Relaxed surfaces of CsZr3Ta6N12 (P-31m)

Miller indices refer to the conventional cell with roughly a = 5.3 Å, c = 12.6 Å. A slab's termination, or an adsorbate's site, needn't be the most stable one. Unless it was free, the lattice is the bulk crystal's, which may come from another functional.

A (0001) slab (2 Cs, 24 N, 12 Ta and 6 Zr atoms), relaxed in r2SCAN:
44
Lattice="5.3638 0 0 0 9.2904 0 0 0 29.3588" pbc="T T F"
Cs 0.108 0 8.521
N 3.647 0 10.876
N 0.925 1.559 10.868
N 3.633 3.116 10.886
N 0.958 4.645 10.884
N 3.633 6.174 10.886
N 0.925 7.731 10.868
Ta 1.807 3.048 11.844
Ta 4.502 4.645 11.808
Ta 1.807 6.242 11.844
Ta 4.476 1.516 11.938
Ta 4.476 7.774 11.938
Ta 1.807 0 12.01
N 3.578 0 13.367
N 0.889 1.603 13.363
N 3.586 3.138 13.383
N 0.906 4.645 13.372
N 3.586 6.153 13.383
N 0.889 7.687 13.363
Zr 0.012 0 14.613
Zr 2.681 1.545 14.641
Zr 2.681 7.745 14.641
Zr 0.001 3.1 14.718
Zr 2.67 4.645 14.746
Zr 0.001 6.19 14.718
N 1.776 0 15.986
N 4.46 1.507 15.976
N 1.793 3.042 15.996
N 4.468 4.645 15.992
N 1.793 6.249 15.996
N 4.46 7.783 15.976
Ta 0.875 4.645 17.348
Ta 3.57 3.129 17.421
Ta 3.57 6.162 17.421
Ta 0.875 1.597 17.514
Ta 0.875 7.693 17.514
Ta 3.544 0 17.551
N 1.724 0 18.475
N 4.412 1.529 18.473
N 1.757 3.086 18.49
N 4.399 4.645 18.483
N 1.757 6.205 18.49
N 4.412 7.761 18.473
Cs 2.574 4.645 20.838

A (11-20) slab (4 Cs, 48 N, 24 Ta and 12 Zr atoms), relaxed in r2SCAN:
88
Lattice="9.2904 0 0 0 12.9788 0 0 0 28.015" pbc="T T F"
N 0 9.406 8.299
N 3.039 11.146 8.539
N 6.251 11.146 8.539
N 1.538 1.441 9.346
N 4.645 1.394 9.319
N 7.752 1.441 9.346
Ta 1.396 10.211 9.334
Ta 7.894 10.211 9.334
Ta 4.645 10.398 9.304
Zr 3.072 0.098 9.637
Zr 6.219 0.098 9.637
Zr 0 0.151 9.834
Cs 0 6.578 10.145
N 4.645 9.175 10.827
N 4.645 11.742 10.794
N 1.598 9.131 10.94
N 7.693 9.131 10.94
N 1.541 11.712 10.881
N 7.749 11.712 10.881
Ta 1.555 2.627 10.993
Ta 4.645 2.6 10.965
Ta 7.735 2.627 10.993
N 0 3.744 11.404
N 3.111 3.734 11.446
N 6.179 3.734 11.446
N 3.103 1.159 11.727
N 6.188 1.159 11.727
N 0 1.178 11.75
Ta 0 10.188 11.936
Ta 3.089 10.116 11.979
Ta 6.202 10.116 11.979
Zr 1.56 12.871 12.617
Zr 4.645 12.861 12.594
Zr 7.731 12.871 12.617
Cs 4.645 6.44 12.663
Ta 0 2.675 13.516
Ta 3.113 2.686 13.493
Ta 6.178 2.686 13.493
N 3.099 9.134 13.649
N 6.192 9.134 13.649
N 0 11.689 13.639
N 3.093 11.663 13.608
N 6.197 11.663 13.608
N 0 9.173 13.673
N 4.645 3.805 14.342
N 1.552 1.315 14.407
N 4.645 1.29 14.376
N 7.739 1.315 14.407
N 1.547 3.844 14.366
N 7.744 3.844 14.366
Ta 1.532 10.292 14.522
Ta 4.645 10.303 14.499
Ta 7.758 10.292 14.522
Zr 0 0.118 15.421
Zr 3.086 0.108 15.398
Zr 6.205 0.108 15.398
Cs 0 6.539 15.352
Ta 1.557 2.863 16.036
Ta 7.734 2.863 16.036
Ta 4.645 2.791 16.079
N 1.542 11.82 16.288
N 4.645 11.801 16.265
N 7.748 11.82 16.288
N 1.534 9.245 16.569
N 4.645 9.235 16.611
N 7.756 9.245 16.569
Ta 0 10.378 17.049
Ta 3.09 10.352 17.022
Ta 6.201 10.352 17.022
N 3.104 1.267 17.134
N 6.187 1.267 17.134
N 3.048 3.848 17.075
N 6.243 3.848 17.075
N 0 1.236 17.221
N 0 3.804 17.188
Cs 4.645 6.401 17.87
Zr 4.645 12.828 18.181
Zr 1.574 12.881 18.377
Zr 7.717 12.881 18.377
Ta 0 2.581 18.711
Ta 3.249 2.768 18.681
Ta 6.041 2.768 18.681
N 3.107 11.538 18.669
N 6.183 11.538 18.669
N 0 11.584 18.696
N 1.606 1.832 19.476
N 7.684 1.832 19.476
N 4.645 3.573 19.716

A (11-22) slab (5 Cs, 60 N, 30 Ta and 15 Zr atoms), relaxed in r2SCAN:
110
Lattice="9.2904 0 0 0 14.0435 0 0 0 28.945" pbc="T T F"
N 0.005 2.295 8.334
N 3.116 2.218 8.372
N 6.184 2.218 8.372
N 4.65 12.826 8.844
Zr 4.65 1.067 9.149
Zr 1.539 1.236 9.223
Zr 7.76 1.236 9.223
N 1.562 11.335 9.229
N 7.738 11.334 9.23
Ta 0.005 3.973 9.464
Ta 3.091 3.954 9.456
Ta 6.209 3.954 9.457
N 1.56 5.176 9.492
N 7.74 5.176 9.493
N 4.65 5.141 9.574
Cs 0.005 8.154 9.56
Ta 0.005 12.254 9.841
Ta 3.003 12.419 9.853
Ta 6.297 12.418 9.853
N 4.65 2.823 10.68
N 1.546 2.882 10.67
N 7.753 2.882 10.67
N 0.005 0.22 10.78
N 3.034 0.259 10.757
N 6.266 0.259 10.757
Ta 4.65 4.952 11.745
Ta 1.54 4.94 11.808
Ta 7.76 4.939 11.808
N 3.174 11.99 11.815
N 6.126 11.99 11.815
Zr 3.09 2.007 11.945
Zr 6.21 2.007 11.945
N 0.005 11.991 11.882
Zr 0.005 1.992 11.976
Cs 4.65 9.074 12.046
N 0.005 6.278 12.131
N 3.154 6.286 12.173
N 6.146 6.286 12.173
Ta 1.526 13.28 12.267
Ta 7.774 13.28 12.266
Ta 4.65 13.208 12.391
N 0.005 3.958 13.112
N 3.125 3.952 13.127
N 6.175 3.952 13.127
N 1.567 1.238 13.342
N 4.65 1.214 13.333
N 7.732 1.238 13.342
Ta 0.005 5.975 14.188
Ta 3.035 6.079 14.177
Ta 6.265 6.079 14.177
N 1.569 12.971 14.296
N 4.65 12.956 14.346
N 7.731 12.971 14.297
Zr 1.543 3.135 14.468
Zr 4.65 3.131 14.47
Zr 7.757 3.135 14.468
Cs 0.005 10.155 14.468
N 1.57 7.341 14.641
N 7.73 7.341 14.641
N 4.65 7.354 14.591
Ta 3.037 0.192 14.761
Ta 6.263 0.192 14.76
Ta 0.005 0.292 14.75
N 1.569 5.031 15.596
N 7.731 5.031 15.596
N 4.65 5.053 15.604
N 0.005 2.31 15.824
N 3.122 2.316 15.811
N 6.178 2.316 15.811
Ta 4.65 7.103 16.549
Ta 1.525 7.03 16.673
Ta 7.775 7.031 16.673
N 0.005 14.034 16.806
N 3.152 14.025 16.766
N 6.149 14.026 16.766
Cs 4.65 11.239 16.893
Zr 0.005 4.276 16.961
Zr 3.09 4.259 16.993
Zr 6.21 4.259 16.993
Ta 1.541 1.329 17.13
Ta 7.759 1.329 17.13
N 0.005 8.32 17.055
N 3.174 8.321 17.122
N 6.125 8.32 17.123
Ta 4.65 1.316 17.19
N 0.005 6.047 18.158
N 3.035 6.009 18.179
N 6.265 6.009 18.179
N 1.546 3.386 18.268
N 4.65 3.444 18.258
N 7.754 3.386 18.268
Ta 3.002 7.892 19.085
Ta 6.298 7.892 19.085
Ta 0.005 8.058 19.096
N 1.56 1.092 19.444
N 4.65 1.126 19.365
N 7.74 1.092 19.444
Cs 0.005 12.159 19.376
Ta 0.005 2.295 19.473
Ta 3.092 2.314 19.481
Ta 6.208 2.314 19.481
Zr 1.54 5.033 19.714
Zr 7.76 5.032 19.715
N 1.562 8.978 19.708
N 7.738 8.977 19.709
Zr 4.65 5.201 19.789
N 4.65 7.486 20.093
N 0.005 3.974 20.603
N 3.116 4.051 20.565
N 6.184 4.05 20.566

A (11-23) slab (5 Cs, 60 N, 30 Ta and 15 Zr atoms), relaxed in r2SCAN with the first 41 atoms held:
110
Lattice="9.2904 0 0 -4.6452 15.2703 0 0 0 28.3944" pbc="T T F"
N -1.537 13.923 12.394
N 1.537 13.923 12.394
N 4.645 13.933 12.411
Ta -3.084 15.257 12.618
Ta 0 15.269 12.636
Ta 3.084 15.257 12.618
N 0 4.879 12.749
N 3.097 4.879 12.749
N 6.194 4.879 12.749
Cs 0 11.168 13.057
N 1.548 2.187 13.366
N 4.645 2.187 13.366
N 7.742 2.187 13.366
Ta 0 7.067 13.479
Ta 3.084 7.079 13.497
Ta 6.206 7.079 13.497
N -1.537 8.413 13.721
N 1.537 8.413 13.721
N 4.645 8.402 13.704
Zr 1.548 4.239 14.197
Zr 4.645 4.239 14.197
Zr 7.742 4.239 14.197
N 1.537 0.065 14.673
N 4.645 0.076 14.69
N 7.754 0.065 14.673
Ta 0 1.411 14.916
Ta 3.084 1.4 14.897
Ta 6.206 1.4 14.897
N -1.548 6.292 15.028
N 1.548 6.292 15.028
N 4.645 6.292 15.028
Cs 4.645 12.581 15.337
N 0 3.6 15.646
N 3.097 3.6 15.645
N 6.194 3.6 15.645
Ta -1.561 8.492 15.777
Ta 1.561 8.492 15.777
Ta 4.645 8.48 15.758
N 0 9.816 15.984
N 3.108 9.826 16.001
N 6.182 9.826 16.001
N 0.017 2.365 8.331
N 3.076 2.377 8.334
N 6.197 2.437 8.294
Cs 0 8.18 8.692
N -1.516 5.477 8.986
N 1.53 5.475 8.994
N 4.633 5.462 9
Ta 0.01 4.239 9.142
Ta 3.082 4.272 9.131
Ta 6.2 4.293 9.13
Zr 1.549 1.357 9.274
Zr 4.657 1.536 9.328
Zr 7.729 1.521 9.34
N -3.095 14.253 9.337
N -0.006 12.891 9.889
N 3.117 12.878 9.893
Ta 1.558 13.893 10.354
Ta -1.431 14.06 10.357
Ta 4.531 14.06 10.362
N 1.548 3.354 10.492
N 4.652 3.387 10.5
N 7.735 3.389 10.498
Cs 4.467 9.694 10.936
N -0.027 0.799 11.024
N 3.133 0.797 11.012
N 6.192 0.774 11.012
Ta -1.56 5.62 11.294
Ta 1.561 5.624 11.294
Ta 4.642 5.627 11.272
N -0.001 7.001 11.421
N 3.104 7.01 11.421
N 6.18 7.014 11.432
Zr 3.1 2.747 11.892
Zr 6.194 2.724 11.909
Zr -0.003 2.751 11.895
Zr 0.002 5.726 16.504
Zr 6.191 5.732 16.504
Zr 3.096 5.757 16.486
N 0.001 1.487 16.948
N 3.121 1.473 16.949
N 6.181 1.481 16.958
Ta 1.553 2.833 17.119
Ta 7.738 2.833 17.12
Ta 4.648 2.866 17.12
N 0.026 7.677 17.377
N 3.099 7.706 17.386
N 6.153 7.683 17.383
N -1.549 5.138 17.898
N 1.557 5.098 17.891
N 4.638 5.102 17.893
Cs 0.229 14.233 17.908
Ta 0.111 9.693 18.027
Ta 6.088 9.686 18.036
Ta 3.075 9.844 18.042
N 4.645 10.807 18.527
N 1.523 10.862 18.507
Zr 4.633 6.942 19.073
Zr 1.558 6.955 19.063
Zr -1.545 7.121 19.134
N -1.547 9.48 19.064
Ta -0.008 4.219 19.262
Ta 3.094 4.192 19.263
Ta 6.206 4.217 19.261
N 1.535 3.021 19.372
N 4.66 3.014 19.361
N 7.743 3.024 19.361
N 3.092 6.048 20.103
N -0.017 6.109 20.063
N 6.214 6.11 20.066
